Relaxed point defects in Al4GeSb2Te (I-42m)

Each is one defect in a periodic cell, named by the atoms that it adds and removes. Nearby atoms may have rearranged, and its site needn't be the most stable one. Unless it was free, the lattice is the bulk crystal's, which may come from another functional.

One interstitial Te atom (Al24Ge6Sb12Te7, charge -2), loosely relaxed in r2SCAN+rVV10:
49
Lattice="3.0313 -9.0938 -6.0638 3.0313 9.0938 -6.0638 9.0938 -3.0313 6.0638" pbc="T T T"
Ge 6.041 -0.109 -12.033
Sb 6.086 3.02 -9.038
Sb 6.38 -2.939 -8.827
Al 4.243 -4.279 -7.96
Al 4.447 1.717 -7.371
Al 7.949 -1.571 -7.292
Ge 3.12 -3.034 -6.177
Te 5.993 -6.035 -6.067
Te 6.09 -0.007 -5.985
Te 12.125 -0.032 -5.996
Ge 9.197 -3.115 -5.88
Ge 9.042 3.042 -5.914
Al 4.409 -7.697 -4.575
Al 4.416 -1.68 -4.584
Al 4.353 4.537 -4.59
Al 7.658 -4.492 -4.542
Al 10.574 -1.693 -4.48
Al 7.671 1.627 -4.477
Al 13.939 -4.373 -4.238
Sb 5.918 3.043 -3.106
Sb 6.065 -8.98 -2.953
Sb 6.054 -3.045 -2.986
Sb 9.085 -0.09 -3.029
Sb 2.998 -0.025 -3.036
Sb 9.042 -6.052 -2.901
Sb 12.191 -2.96 -2.845
Al 7.232 4.799 -1.664
Al 10.84 1.294 -1.628
Al 1.331 -1.442 -1.499
Al 4.582 1.467 -1.48
Te 9.502 3.535 -1.501
Al 4.68 -4.67 -1.391
Al 10.703 -4.62 -1.388
Al 7.471 -1.426 -1.407
Al 10.535 -11.007 -1.317
Al 7.435 -7.385 -1.317
Ge 6.093 0.142 -0.104
Te 3.018 -2.972 -0.001
Te 8.996 -3.085 0.1
Ge 12.055 0.049 0.09
Al 4.586 -1.104 1.344
Al 10.935 -7.517 1.353
Al 10.63 -1.421 1.5
Te 9.584 2.484 1.58
Al 7.307 1.211 1.748
Al 7.184 -4.861 1.957
Sb 9.307 -6.194 2.874
Sb 5.813 -2.77 2.894
Sb 8.934 -0.336 3.248

One interstitial Te atom (Al24Ge6Sb12Te7, charge -1, atomic moments summing to 0.4 μB), relaxed in r2SCAN+rVV10:
49
Lattice="3.0313 -9.0938 -6.0638 3.0313 9.0938 -6.0638 9.0938 -3.0313 6.0638" pbc="T T T"
Ge 6.045 -0.105 -11.997
Sb 9.098 0.057 -9.019
Sb 6.073 3.023 -9.042
Sb 6.298 -2.993 -8.856
Al 4.405 -4.428 -7.661
Al 4.444 1.679 -7.41
Al 7.867 -1.59 -7.325
Ge 3.116 -3.034 -6.127
Te 6.032 -6.058 -6.022
Te 6.08 0.005 -5.994
Te 12.126 -0.019 -5.997
Ge 9.173 -3.066 -5.913
Ge 9.052 3.047 -5.943
Al 4.411 -1.651 -4.561
Al 4.339 4.492 -4.604
Al 4.408 -7.713 -4.538
Al 7.678 -4.438 -4.534
Al 10.557 -1.665 -4.494
Al 7.676 1.642 -4.497
Al 13.879 -4.433 -4.274
Sb 5.927 3.037 -3.103
Sb 6.04 -3.034 -2.98
Sb 9.068 -0.06 -3.024
Sb 2.99 -0.006 -3.018
Sb 9.025 -6.044 -2.907
Sb 12.161 -2.991 -2.885
Al 7.213 4.812 -1.667
Al 10.793 1.343 -1.616
Al 1.333 -1.417 -1.472
Al 4.606 1.447 -1.48
Al 4.667 -4.676 -1.403
Al 10.724 -4.659 -1.406
Al 7.449 -1.406 -1.419
Al 10.59 -10.957 -1.298
Al 7.419 -7.415 -1.341
Te 9.493 3.641 -1.299
Ge 6.062 0.1 -0.067
Te 3.003 -3 0.003
Ge 12.055 0.03 0.03
Te 9.035 -3.059 0.069
Al 10.887 -7.487 1.399
Al 4.581 -1.194 1.36
Te 9.576 2.369 1.364
Al 10.658 -1.385 1.514
Al 7.362 -4.704 1.678
Al 7.27 1.222 1.75
Sb 9.248 -6.139 2.907
Sb 5.901 -2.829 2.911
Sb 8.975 -0.248 3.255

One interstitial Sb atom (Al24Ge6Sb13Te6, charge +1), relaxed in r2SCAN+rVV10:
49
Lattice="3.0313 -9.0938 -6.0638 3.0313 9.0938 -6.0638 9.0938 -3.0313 6.0638" pbc="T T T"
Sb 5.773 2.634 -9.475
Sb 6.038 -3.097 -9.211
Sb 9.001 0.061 -8.977
Al 4.416 -4.455 -7.614
Al 7.64 -1.762 -7.588
Al 4.291 1.341 -7.642
Sb 6.49 3.168 -6.838
Ge 3.109 3.012 -6.219
Te 6.06 -6.098 -6.135
Ge 9.057 -3.105 -6.12
Te 5.98 -0.236 -6.082
Te 12.038 -0.011 -6.126
Al 4.499 -7.841 -4.741
Al 13.75 -4.461 -4.663
Al 10.425 -1.694 -4.66
Al 7.629 1.589 -4.67
Al 4.497 4.444 -4.724
Al 7.713 -4.514 -4.633
Al 4.328 -1.75 -4.601
Sb 9.072 -6.155 -3.09
Sb 11.968 -3.227 -3.143
Sb 6.125 -3.005 -3.126
Sb 3.06 0.023 -3.11
Sb 9.115 0.011 -3.127
Sb 6.07 3.042 -3.097
Al 1.374 -1.293 -1.581
Al 10.77 1.386 -1.587
Al 10.727 -10.677 -1.5
Al 7.415 -7.401 -1.498
Al 10.661 -4.794 -1.491
Al 7.489 -1.352 -1.539
Al 4.698 1.397 -1.531
Al 7.457 4.641 -1.511
Al 5.036 -3.932 -0.981
Ge 12.102 -6.155 -0.059
Te 9.127 -3.008 -0.068
Ge 6.093 0.023 -0.053
Te 9.127 2.996 -0.101
Ge 6.173 -6.009 0.084
Te 2.998 -2.586 0.185
Al 10.661 -7.479 1.387
Al 10.8 -1.363 1.39
Al 7.508 1.384 1.4
Al 7.495 -4.492 1.533
Al 4.719 -1.129 1.625
Sb 9.119 -0.029 2.95
Sb 9.128 -6.034 2.973
Sb 6.019 -2.946 3.051
Ge 9.038 -3.047 5.973

One interstitial Sb atom (Al24Ge6Sb13Te6, charge +3), relaxed in r2SCAN+rVV10:
49
Lattice="3.0313 -9.0938 -6.0638 3.0313 9.0938 -6.0638 9.0938 -3.0313 6.0638" pbc="T T T"
Sb 6.148 -3.004 -9.116
Al 7.742 -1.584 -7.48
Al 4.481 1.678 -7.533
Al 4.698 -4.603 -7.354
Ge 9.097 -3.06 -6.093
Ge 3.086 -3.046 -6.098
Te 12.109 -0.058 -6.07
Te 6.101 0.047 -6.094
Te 6.048 6.02 -6.108
Te 6.227 -6.198 -5.963
Al 13.849 -4.317 -4.712
Al 4.515 -1.59 -4.657
Al 4.427 4.375 -4.663
Al 4.436 -7.744 -4.569
Al 7.762 -4.402 -4.578
Al 10.42 -1.651 -4.619
Al 7.729 1.679 -4.605
Sb 6.086 -9.137 -3.061
Sb 3.045 -6.062 -3.096
Sb 6.052 -3.066 -3.082
Sb 3.04 -0.052 -3.085
Sb 9.082 0.004 -3.066
Sb 6.053 3.032 -3.071
Sb 9.08 -6.114 -2.989
Sb 12.109 -2.983 -3.017
Sb 12.166 -6.077 -2.919
Al 4.719 1.33 -1.552
Al 10.761 1.362 -1.551
Al 10.682 -10.762 -1.465
Al 4.663 -4.686 -1.511
Al 1.418 -1.452 -1.534
Al 7.427 -1.393 -1.55
Al 7.421 4.681 -1.529
Al 7.415 -7.537 -1.424
Al 10.566 -4.493 -1.277
Ge 5.999 -0.107 -0.057
Ge 0.103 0.049 -0.113
Ge 12.111 -0.006 -0.057
Te 9.079 3.014 -0.111
Ge 6.064 -6.051 -0.046
Te 8.98 -2.936 0.1
Al 10.706 -7.515 1.406
Al 4.643 -1.471 1.449
Al 7.397 1.268 1.369
Al 7.417 -4.721 1.484
Al 10.806 -1.388 1.452
Sb 9.117 -6.087 2.965
Sb 6.065 -3.056 3.01
Sb 9.155 -0.047 3.079

One interstitial Sb atom (Al24Ge6Sb13Te6, charge -1), loosely relaxed in r2SCAN+rVV10:
49
Lattice="3.0313 -9.0938 -6.0638 3.0313 9.0938 -6.0638 9.0938 -3.0313 6.0638" pbc="T T T"
Sb 6.094 3 -9.073
Sb 6.194 -3.066 -8.947
Al 4.465 -4.509 -7.535
Al 7.712 -1.498 -7.521
Al 4.522 1.621 -7.42
Ge 3.094 -3.088 -6.075
Te 6.103 6.008 -6.06
Te 6.099 -6.13 -6.04
Ge 8.938 -2.86 -6.009
Te 12.166 -0.086 -6.032
Te 6.089 0.01 -6.003
Ge 3.061 2.945 -6.042
Ge 3.064 8.927 -5.945
Te 11.268 -4.706 -5.807
Al 4.432 -7.756 -4.573
Al 7.762 -4.499 -4.58
Al 4.477 -1.72 -4.57
Al 7.777 1.611 -4.563
Al 4.394 4.4 -4.589
Al 13.796 -4.592 -4.489
Al 10.595 -1.765 -4.544
Sb 6.145 -9.084 -3.052
Sb 9.138 -0.102 -3.08
Sb 6.043 2.984 -3.104
Sb 9.208 -6.143 -3.039
Sb 6.128 -3.098 -3.009
Sb 3.088 -0.078 -3.005
Sb 12.271 -3.038 -2.898
Al 7.038 5.054 -1.879
Al 10.869 1.211 -1.645
Al 7.544 -7.483 -1.462
Al 4.72 -4.72 -1.458
Al 10.802 -4.7 -1.454
Al 7.501 -1.424 -1.47
Al 4.716 1.379 -1.479
Al 1.424 -1.447 -1.439
Al 10.717 -10.965 -1.326
Ge 6.117 -6.12 -0.004
Te 9.121 -3.085 0.012
Ge 6.138 0.024 -0.046
Sb 9.842 2.14 0.509
Al 4.726 -1.343 1.375
Al 10.788 -7.489 1.466
Al 7.457 -4.711 1.482
Al 10.758 -1.46 1.536
Al 7.593 1.193 1.557
Sb 6.06 -2.983 2.929
Sb 9.148 -6.087 3.005
Sb 9.092 -0.246 3.224

One interstitial Sb atom (Al24Ge6Sb13Te6, charge -3), loosely relaxed in r2SCAN+rVV10:
49
Lattice="3.0313 -9.0938 -6.0638 3.0313 9.0938 -6.0638 9.0938 -3.0313 6.0638" pbc="T T T"
Sb 6.102 2.98 -9.086
Sb 6.379 -2.969 -8.864
Al 4.207 -4.309 -8.088
Al 4.534 1.577 -7.43
Al 7.979 -1.614 -7.343
Ge 3.122 -3.113 -6.216
Te 6.015 -6.081 -6.141
Te 6.159 -0.069 -5.995
Te 12.148 -0.076 -6.037
Ge 3.059 2.914 -6.025
Ge 9.067 2.997 -5.964
Ge 3.05 8.958 -5.998
Ge 9.208 -3.089 -5.864
Al 4.442 -7.721 -4.622
Al 7.69 -4.553 -4.598
Al 4.441 -1.754 -4.647
Al 4.321 4.464 -4.613
Al 10.599 -1.675 -4.456
Al 7.723 1.612 -4.462
Al 13.921 -4.508 -4.39
Sb 3.021 -0.107 -3.089
Sb 5.93 3.027 -3.126
Sb 6.086 -9.004 -2.99
Sb 9.109 -6.125 -2.99
Sb 6.072 -3.121 -3.037
Sb 9.139 -0.064 -2.957
Sb 12.236 -3.054 -2.927
Al 7.165 4.871 -1.715
Al 1.342 -1.481 -1.538
Al 7.477 -1.487 -1.467
Al 4.597 1.405 -1.545
Te 9.427 3.624 -1.531
Al 10.546 -11.104 -1.369
Al 7.48 -7.412 -1.373
Al 4.68 -4.717 -1.419
Al 10.734 -4.68 -1.448
Al 10.75 1.331 -1.333
Ge 6.09 0.075 -0.174
Te 9.01 -3.155 0.043
Te 3.008 -3.034 -0.028
Al 4.562 -1.124 1.265
Sb 9.742 2.278 1.33
Al 10.891 -7.525 1.367
Al 10.652 -1.494 1.462
Al 7.396 1.17 1.602
Al 7.179 -4.887 1.917
Sb 5.799 -2.767 2.822
Sb 9.234 -6.27 2.944
Sb 8.925 -0.412 3.184

One interstitial Sb atom (Al24Ge6Sb13Te6, charge +2, atomic moments summing to 0.4 μB), relaxed in r2SCAN+rVV10:
49
Lattice="3.0313 -9.0938 -6.0638 3.0313 9.0938 -6.0638 9.0938 -3.0313 6.0638" pbc="T T T"
Sb 6.123 -3.025 -9.124
Sb 9.112 -0.043 -9.1
Sb 6.087 2.994 -9.096
Al 7.722 -1.615 -7.485
Al 4.471 1.63 -7.51
Al 4.6 -4.529 -7.32
Ge 9.098 -3.099 -6.115
Te 6.071 -0.015 -6.064
Te 6.196 -6.169 -5.97
Ge 3.079 -3.048 -5.977
Te 12.133 -0.041 -6.031
Al 13.789 -4.382 -4.763
Al 4.402 4.391 -4.7
Al 4.439 -7.741 -4.558
Al 7.765 -4.425 -4.568
Al 10.438 -1.693 -4.647
Al 7.712 1.644 -4.622
Al 4.478 -1.631 -4.543
Sb 12.159 -6.089 -3.066
Sb 9.075 -0.044 -3.109
Sb 6.028 3.03 -3.126
Sb 9.089 -6.114 -2.97
Sb 6.089 -3.075 -3.035
Sb 12.102 -3.012 -3.014
Sb 3.041 -0.002 -3.045
Al 10.757 1.344 -1.634
Al 7.404 4.693 -1.621
Al 10.682 -10.746 -1.453
Al 4.681 -4.694 -1.483
Al 1.412 -1.419 -1.515
Al 7.452 -1.392 -1.516
Al 4.717 1.38 -1.528
Al 7.431 -7.539 -1.407
Al 10.646 -4.581 -1.242
Te 9.086 3.021 -0.318
Ge 0.076 0.047 -0.081
Ge 6.036 -0.047 -0.062
Ge 12.087 -0.001 -0.09
Ge 6.074 -6.063 -0.018
Te 3.035 -3.043 -0.04
Te 9.019 -2.947 0.079
Al 7.458 1.347 1.331
Al 4.665 -1.407 1.439
Al 10.753 -7.498 1.505
Al 7.433 -4.695 1.48
Al 10.795 -1.372 1.455
Sb 9.122 -6.059 2.978
Sb 6.069 -3.011 2.986
Sb 9.152 -0.04 3.089

One interstitial Ge atom (Al24Ge7Sb12Te6, charge +2), relaxed in r2SCAN+rVV10:
49
Lattice="3.0313 -9.0938 -6.0638 3.0313 9.0938 -6.0638 9.0938 -3.0313 6.0638" pbc="T T T"
Sb 6.1 -3.019 -9.119
Al 7.729 -1.612 -7.516
Al 4.464 1.653 -7.548
Al 4.622 -4.556 -7.415
Ge 9.096 -3.056 -6.094
Ge 3.069 -3.045 -6.123
Te 12.122 -0.051 -6.075
Te 6.093 0.023 -6.096
Te 6.181 -6.161 -6.002
Al 13.804 -4.375 -4.674
Al 4.481 -1.617 -4.655
Al 4.433 -7.741 -4.583
Al 7.754 -4.414 -4.584
Al 10.441 -1.658 -4.616
Al 7.727 1.664 -4.614
Al 4.426 4.387 -4.645
Sb 6.085 -9.126 -3.059
Sb 3.045 -6.067 -3.085
Sb 6.056 -3.059 -3.076
Sb 3.039 -0.045 -3.074
Sb 9.088 0 -3.066
Sb 6.061 3.025 -3.069
Sb 9.114 -6.102 -3.004
Sb 12.113 -3.022 -3.028
Ge 12.142 -6.072 -2.903
Al 10.715 -10.759 -1.473
Al 4.671 -4.689 -1.506
Al 1.409 -1.436 -1.514
Al 7.431 -1.389 -1.533
Al 4.714 1.339 -1.532
Al 10.762 1.36 -1.535
Al 7.433 4.674 -1.519
Al 7.442 -7.517 -1.449
Al 10.611 -4.535 -1.33
Ge 0.062 0.014 -0.069
Te 9.086 3.012 -0.082
Ge 6.075 -6.061 -0.044
Te 3.03 -3.063 -0.034
Ge 6.035 -0.066 -0.033
Ge 12.125 -0.014 -0.046
Te 9.013 -2.962 0.067
Al 10.725 -7.498 1.41
Al 7.438 1.317 1.402
Al 7.429 -4.713 1.479
Al 4.663 -1.446 1.453
Al 10.789 -1.384 1.462
Sb 9.119 -6.085 2.978
Sb 6.072 -3.051 3.013
Sb 9.139 -0.016 3.063

One interstitial Ge atom (Al24Ge7Sb12Te6, charge +4), relaxed in r2SCAN+rVV10:
49
Lattice="3.0313 -9.0938 -6.0638 3.0313 9.0938 -6.0638 9.0938 -3.0313 6.0638" pbc="T T T"
Sb 6.138 -3.059 -9.145
Al 4.506 -4.416 -7.545
Al 7.701 -1.617 -7.547
Al 4.481 1.68 -7.498
Te 6.076 -6.105 -6.065
Ge 9.05 -3.079 -6.132
Ge 3.172 -2.976 -6.106
Te 6.102 0.014 -6.108
Ge 9.05 3.125 -5.995
Te 6.041 6.12 -5.97
Ge 14.445 -2.329 -4.92
Al 13.58 -4.824 -4.674
Al 10.41 -1.643 -4.708
Al 7.7 -4.42 -4.605
Al 4.511 -1.607 -4.588
Al 7.713 1.628 -4.594
Al 4.424 4.337 -4.621
Al 4.668 -7.484 -4.255
Sb 12.264 -2.923 -3.249
Sb 9.163 -6.015 -3.097
Sb 3.119 0.05 -3.057
Sb 9.103 -0.042 -3.093
Sb 6.111 -3.011 -3.044
Sb 6.05 2.971 -3.049
Sb 6.201 -9.098 -2.921
Sb 3.076 -5.887 -2.909
Sb 9.265 5.934 -2.852
Al 1.574 -1.55 -1.718
Al 10.759 1.282 -1.551
Al 7.453 -7.221 -1.464
Al 10.802 -4.716 -1.485
Al 7.526 -1.421 -1.503
Al 7.397 4.593 -1.477
Al 10.582 -10.373 -1.419
Al 4.733 -4.492 -1.374
Al 4.723 1.342 -1.407
Ge 11.447 5.444 -0.905
Te 9.173 -3.056 -0.056
Te 8.967 2.793 -0.121
Te 8.985 -8.912 0.043
Ge 6.136 -0.091 0.005
Ge 12.098 -0.038 -0.014
Al 10.852 -7.425 1.388
Al 7.567 -4.686 1.439
Al 4.757 -1.373 1.524
Al 10.74 -1.443 1.454
Al 7.437 1.281 1.537
Sb 9.139 -6.181 2.955
Sb 9.183 -0.005 3.049

One interstitial Ge atom (Al24Ge7Sb12Te6, charge -2), relaxed in r2SCAN+rVV10:
49
Lattice="3.0313 -9.0938 -6.0638 3.0313 9.0938 -6.0638 9.0938 -3.0313 6.0638" pbc="T T T"
Ge 6.058 -0.152 -11.993
Sb 6.108 2.981 -9.064
Sb 6.213 -3.067 -8.956
Sb 9.119 0.007 -9.039
Al 4.454 -4.472 -7.543
Al 4.546 1.474 -7.514
Al 7.802 -1.657 -7.407
Ge 3.072 -3.072 -6.064
Ge 3.128 2.812 -6.105
Te 6.048 6.034 -6.057
Te 6.089 -6.095 -6.026
Te 6.14 -0.06 -5.985
Te 12.179 -0.05 -6.02
Ge 9.123 2.995 -5.984
Ge 9.122 -2.976 -5.901
Al 4.442 -7.755 -4.567
Al 13.746 -4.731 -4.557
Al 4.439 -1.692 -4.554
Al 4.328 4.367 -4.636
Al 7.733 -4.47 -4.538
Al 10.583 -1.643 -4.471
Al 7.753 1.624 -4.48
Sb 6.013 3.074 -3.105
Sb 9.137 -6.117 -2.998
Sb 6.075 -3.088 -2.982
Sb 12.216 -3.145 -3.027
Sb 3.037 -0.051 -3.001
Sb 12.153 2.903 -2.978
Sb 9.155 -0.017 -2.934
Al 7.152 5.008 -1.717
Al 1.372 -1.442 -1.455
Al 4.683 1.444 -1.532
Al 10.712 -10.942 -1.382
Al 7.499 -7.464 -1.405
Al 4.688 -4.723 -1.399
Al 10.751 -4.689 -1.436
Al 7.47 -1.42 -1.446
Al 10.754 1.298 -1.243
Te 9.354 3.922 -1.129
Ge 6.096 0.096 -0.091
Te 9.075 -3.094 0.056
Ge 9.68 2.199 0.826
Al 4.601 -1.203 1.295
Al 10.802 -7.48 1.509
Al 10.74 -1.432 1.509
Al 7.52 1.319 1.507
Al 7.394 -4.715 1.654
Sb 5.962 -2.782 2.837
Sb 9.071 -0.157 3.165

One interstitial Ge atom (Al24Ge7Sb12Te6, charge -4), loosely relaxed in r2SCAN+rVV10:
49
Lattice="3.0313 -9.0938 -6.0638 3.0313 9.0938 -6.0638 9.0938 -3.0313 6.0638" pbc="T T T"
Ge 6.072 -0.149 -11.947
Sb 6.004 3.047 -9.02
Sb 6.321 -2.933 -8.745
Al 4.378 -4.486 -7.712
Al 7.936 -1.54 -7.287
Al 4.356 1.751 -7.314
Te 6.055 -6.117 -6.064
Ge 3.14 -3.116 -6.114
Te 12.121 -0.01 -5.98
Te 6.08 0.05 -5.997
Ge 9.062 3.088 -5.965
Ge 9.219 -3.077 -5.921
Al 7.711 -4.473 -4.579
Al 4.394 -1.686 -4.614
Al 4.252 4.581 -4.56
Al 4.38 -7.704 -4.508
Al 10.586 -1.693 -4.475
Al 7.682 1.687 -4.501
Al 13.85 -4.536 -4.316
Sb 2.962 -0.03 -3.074
Sb 5.861 3.03 -3.137
Sb 9.062 -6.096 -2.983
Sb 6.051 -3.059 -3.036
Sb 9.049 -0.055 -3.044
Sb 6.102 -8.981 -2.944
Sb 12.227 -2.948 -2.879
Al 11.559 -5.457 -2.346
Al 7.188 4.774 -1.715
Al 10.642 1.442 -1.569
Al 1.322 -1.405 -1.478
Al 4.617 1.368 -1.503
Al 4.649 -4.66 -1.424
Al 7.471 -1.473 -1.418
Al 7.474 -7.366 -1.334
Al 10.568 -11.059 -1.242
Te 9.312 3.575 -0.888
Ge 6.136 0.086 -0.104
Te 9.091 -3.091 -0.042
Te 3.008 -2.973 0.023
Ge 11.911 0.15 0.103
Al 10.826 -7.404 1.44
Al 4.672 -1.14 1.403
Al 7.41 -4.551 1.53
Al 10.534 -1.396 1.507
Al 7.461 1.267 1.615
Ge 9.713 2.32 1.707
Sb 9.111 -6.075 2.932
Sb 5.886 -2.872 2.939
Sb 8.89 -0.332 3.292

One interstitial Ge atom (Al24Ge7Sb12Te6, charge +1, atomic moments summing to 0.4 μB), relaxed in r2SCAN+rVV10:
49
Lattice="3.0313 -9.0938 -6.0638 3.0313 9.0938 -6.0638 9.0938 -3.0313 6.0638" pbc="T T T"
Sb 6.071 -3.035 -9.133
Sb 9.111 -0.032 -9.098
Sb 6.085 2.987 -9.083
Al 7.703 -1.64 -7.522
Al 4.442 1.603 -7.535
Al 4.527 -4.479 -7.389
Ge 9.093 -3.092 -6.121
Te 6.057 -0.032 -6.072
Te 6.151 -6.133 -6.005
Ge 3.072 -3.051 -5.986
Te 12.143 -0.034 -6.033
Al 13.735 -4.445 -4.724
Al 4.396 4.402 -4.686
Al 4.434 -7.74 -4.57
Al 7.758 -4.436 -4.574
Al 10.453 -1.701 -4.646
Al 7.706 1.628 -4.628
Al 4.452 -1.65 -4.53
Ge 12.143 -6.106 -3.071
Sb 9.079 -0.051 -3.108
Sb 6.031 3.028 -3.123
Sb 9.119 -6.107 -2.987
Sb 6.097 -3.067 -3.024
Sb 12.101 -3.062 -3.036
Sb 3.043 0.011 -3.031
Al 10.752 1.345 -1.621
Al 7.416 4.694 -1.618
Al 10.716 -10.742 -1.455
Al 4.688 -4.696 -1.475
Al 1.404 -1.402 -1.496
Al 7.459 -1.386 -1.489
Al 4.718 1.391 -1.503
Al 7.454 -7.517 -1.428
Al 10.699 -4.641 -1.312
Te 9.09 3.024 -0.288
Ge 12.096 -0.008 -0.085
Ge 6.082 -6.073 -0.009
Te 3.042 -3.034 -0.032
Te 9.061 -2.98 0.045
Ge 0.034 0.007 -0.035
Ge 6.082 0.004 -0.029
Al 4.687 -1.378 1.44
Al 7.516 1.409 1.374
Al 10.769 -7.483 1.518
Al 7.449 -4.685 1.475
Al 10.779 -1.369 1.463
Sb 9.122 -6.057 2.993
Sb 6.08 -3.002 2.986
Sb 9.137 -0.011 3.074

One interstitial Ge atom (Al24Ge7Sb12Te6, charge -1, atomic moments summing to 0.4 μB), loosely relaxed in r2SCAN+rVV10:
49
Lattice="3.0313 -9.0938 -6.0638 3.0313 9.0938 -6.0638 9.0938 -3.0313 6.0638" pbc="T T T"
Ge 6.114 -0.118 -11.984
Sb 6.074 3.007 -9.058
Sb 9.122 0.005 -9.046
Sb 6.195 -3.075 -8.936
Al 4.444 -4.5 -7.522
Al 4.45 1.555 -7.523
Al 7.777 -1.619 -7.419
Ge 3.083 -3.064 -6.071
Te 6.061 6.039 -6.056
Te 6.102 -6.094 -6.021
Te 6.084 -0.018 -6.028
Te 12.164 -0.046 -6.024
Ge 9.128 3.001 -6.032
Ge 9.105 -2.981 -5.945
Al 4.45 -1.688 -4.566
Al 7.74 1.617 -4.555
Al 4.358 4.401 -4.616
Al 4.454 -7.716 -4.542
Al 13.818 -4.662 -4.535
Al 7.746 -4.466 -4.547
Al 10.567 -1.656 -4.504
Sb 6.013 3.017 -3.112
Sb 9.16 -6.115 -3.021
Sb 6.085 -3.083 -3.001
Sb 12.205 -3.137 -3.036
Sb 3.046 -0.044 -3.019
Sb 9.122 -0.016 -2.989
Al 7.163 4.906 -1.691
Al 10.764 -4.701 -1.45
Al 1.392 -1.421 -1.456
Al 7.462 -1.413 -1.461
Al 4.681 1.41 -1.504
Al 7.51 -7.462 -1.438
Al 4.685 -4.706 -1.424
Al 10.722 1.405 -1.415
Al 10.696 -10.961 -1.333
Te 9.381 3.859 -0.868
Ge 6.087 0.048 -0.061
Te 9.092 -3.068 0.018
Ge 12.108 -0.092 -0.009
Ge 9.793 2.025 0.985
Al 4.63 -1.264 1.36
Al 10.797 -7.475 1.474
Al 7.434 -4.682 1.537
Al 10.703 -1.422 1.537
Al 7.517 1.258 1.529
Sb 5.981 -2.889 2.898
Sb 9.145 -6.119 3.019
Sb 9.04 -0.2 3.225

One interstitial Al atom (Al25Ge6Sb12Te6, charge +3), relaxed in r2SCAN+rVV10:
49
Lattice="3.0313 -9.0938 -6.0638 3.0313 9.0938 -6.0638 9.0938 -3.0313 6.0638" pbc="T T T"
Sb 6.118 -3.002 -9.079
Al 4.456 1.616 -7.589
Al 4.438 -4.451 -7.474
Al 7.771 -1.51 -7.423
Te 6.062 -6.086 -6.056
Ge 9.065 -3.034 -6.028
Te 6.032 0.037 -6.034
Al 4.401 -7.678 -4.553
Al 7.689 -4.451 -4.577
Al 13.778 -4.329 -4.592
Al 4.437 -1.679 -4.592
Al 10.48 -1.619 -4.601
Al 7.74 1.66 -4.589
Al 4.561 4.446 -4.597
Sb 6.057 -9.084 -3.051
Sb 9.093 -6.078 -3.038
Sb 3.027 -6.023 -3.012
Sb 6.068 -3.055 -3.044
Sb 12.084 -3.023 -3.021
Sb 3.078 -0.034 -3.023
Sb 9.071 -0.024 -3.038
Sb 6.078 3.001 -3.018
Al 10.728 1.403 -1.581
Al 7.341 4.819 -1.592
Al 7.442 -7.451 -1.482
Al 4.7 -4.672 -1.464
Al 10.726 -4.7 -1.486
Al 1.407 -1.397 -1.486
Al 7.44 -1.42 -1.492
Al 4.668 1.39 -1.452
Al 10.626 -10.813 -1.356
Te 9.081 -9.081 0
Ge 6.074 -6.064 -0.009
Ge 12.123 -6.055 -0.018
Te 9.078 -3.069 -0.043
Te 3.056 -3.017 -0.029
Ge 0.063 0.017 -0.015
Ge 6.056 -0.039 -0.034
Ge 12.107 0.001 0.024
Te 9.085 3.054 -0.032
Al 10.749 -7.454 1.458
Al 7.461 -4.7 1.464
Al 10.714 -1.553 1.474
Al 4.663 -1.377 1.472
Al 7.372 1.37 1.452
Al 10.704 1.418 1.5
Sb 9.128 -6.048 3.012
Sb 6.086 -3.019 2.988
Sb 9.067 -0.062 3.033

One interstitial Al atom (Al25Ge6Sb12Te6, charge +1), relaxed in r2SCAN+rVV10:
49
Lattice="3.0313 -9.0938 -6.0638 3.0313 9.0938 -6.0638 9.0938 -3.0313 6.0638" pbc="T T T"
Sb 6.089 -3.025 -9.117
Sb 9.115 -0.034 -9.104
Al 4.458 1.648 -7.553
Al 7.727 -1.637 -7.523
Al 4.574 -4.532 -7.435
Ge 3.063 -3.047 -6.126
Ge 9.101 -3.048 -6.071
Te 6.079 -0.002 -6.089
Te 6.055 6.026 -6.094
Te 6.183 -6.159 -6.019
Al 13.834 -4.352 -4.659
Al 4.457 -7.729 -4.581
Al 7.75 -4.433 -4.585
Al 4.449 -1.657 -4.638
Al 10.471 -1.642 -4.612
Al 7.717 1.647 -4.616
Al 4.422 4.388 -4.627
Sb 3.056 -6.07 -3.07
Sb 6.067 -3.061 -3.075
Sb 3.037 -0.038 -3.081
Sb 9.089 -0.001 -3.059
Sb 6.063 3.013 -3.06
Sb 9.123 -6.094 -3.018
Al 12.144 -6.078 -3.019
Sb 12.123 -3.024 -3.037
Sb 9.098 6.039 -3.038
Al 10.728 -10.747 -1.486
Al 7.449 -7.492 -1.466
Al 4.683 -4.687 -1.499
Al 1.411 -1.415 -1.512
Al 7.429 -1.393 -1.525
Al 4.698 1.336 -1.524
Al 10.762 1.361 -1.518
Al 7.427 4.67 -1.501
Al 10.648 -4.571 -1.358
Ge 0.074 0.041 -0.068
Te 9.09 3.017 -0.061
Te 9.106 -9.117 -0.01
Ge 6.073 -6.068 -0.03
Te 9.011 -2.963 0.043
Ge 6.016 -0.079 -0.039
Ge 12.128 -0.023 -0.033
Al 10.756 -7.466 1.436
Al 7.411 1.302 1.405
Al 7.433 -4.699 1.475
Al 4.654 -1.45 1.462
Al 10.76 -1.395 1.458
Sb 9.112 -6.074 2.993
Sb 9.128 -0.012 3.04
